Relaxed point defects in Ta6Al7 (R-3m)

Each is one defect in a periodic cell, named by the atoms that it adds and removes. Nearby atoms may have rearranged, and its site needn't be the most stable one. Unless it was free, the lattice is the bulk crystal's, which may come from another functional.

One interstitial Be atom (Al35BeTa30), relaxed in r2SCAN with the lattice free:
66
Lattice="-0.0119 2.94 -9.2035 -0.0516 -11.8209 9.1842 -12.8667 -1.531 18.3714" pbc="T T T"
Al -0.02 1.477 -7.026
Ta -0.031 0.018 -4.568
Ta -0.04 -2.917 -3.327
Ta -2.579 1.48 -3.242
Al -1.359 -0.718 -2.092
Be -3.866 0.718 -0.586
Al -2.581 -4.365 -0.008
Ta -2.622 -1.445 0.506
Al -3.908 -3.694 2.138
Al -1.35 -8.114 2.176
Al -2.606 -5.915 2.172
Al -1.289 -3.648 2.169
Al -5.152 -1.522 2.198
Al -6.454 0.715 2.179
Ta -2.601 -1.45 3.35
Ta -5.211 -3.007 4.545
Ta -0.047 -8.837 4.555
Ta -2.654 -7.4 4.591
Ta -2.598 -4.418 4.582
Ta -5.134 -0.027 4.599
Ta -5.211 -5.996 5.819
Ta -7.785 -1.504 5.824
Al -6.56 -3.786 6.858
Al -1.288 -8.076 6.979
Al -2.625 -5.888 7.002
Al -3.982 -3.802 6.966
Al -5.284 -1.535 6.973
Al -9.051 0.686 7.015
Al -3.924 -8.189 7.079
Ta -5.226 -6.041 8.632
Ta -7.818 -1.529 8.634
Ta -2.077 -10.025 8.806
Al -5.609 -3.269 9.176
Al -10.324 -2.977 9.158
Ta -5.188 -8.926 9.659
Ta -7.879 -4.541 9.663
Ta -10.314 -0.022 9.678
Al -3.897 -11.077 11.14
Al -7.779 -8.937 11.293
Al -9.078 -6.694 11.304
Al -6.455 -6.674 11.29
Al -10.332 -4.484 11.333
Al -11.618 -2.233 11.337
Al -9.001 -2.25 11.323
Ta -5.191 -8.894 12.456
Ta -7.762 -4.499 12.479
Ta -7.802 -7.46 13.687
Ta -7.788 -10.402 13.774
Ta -10.324 -5.942 13.766
Ta -10.319 -2.967 13.753
Ta -10.367 -8.914 15.019
Al -6.482 -11.134 16.205
Al -7.795 -8.905 16.178
Al -11.629 -6.68 16.186
Al -9.053 -6.704 16.179
Al -10.322 -4.443 16.195
Al -11.584 -2.261 16.203
Ta -10.305 -8.892 17.84
Ta -12.869 -4.423 17.866
Al -7.783 -10.391 18.346
Al -12.861 -10.396 18.37
Ta -12.767 -7.311 18.908
Al -11.601 -9.617 20.535
Ta -10.343 -11.854 21.68
Ta -12.882 -7.418 21.719
Al -12.872 -11.827 25.363
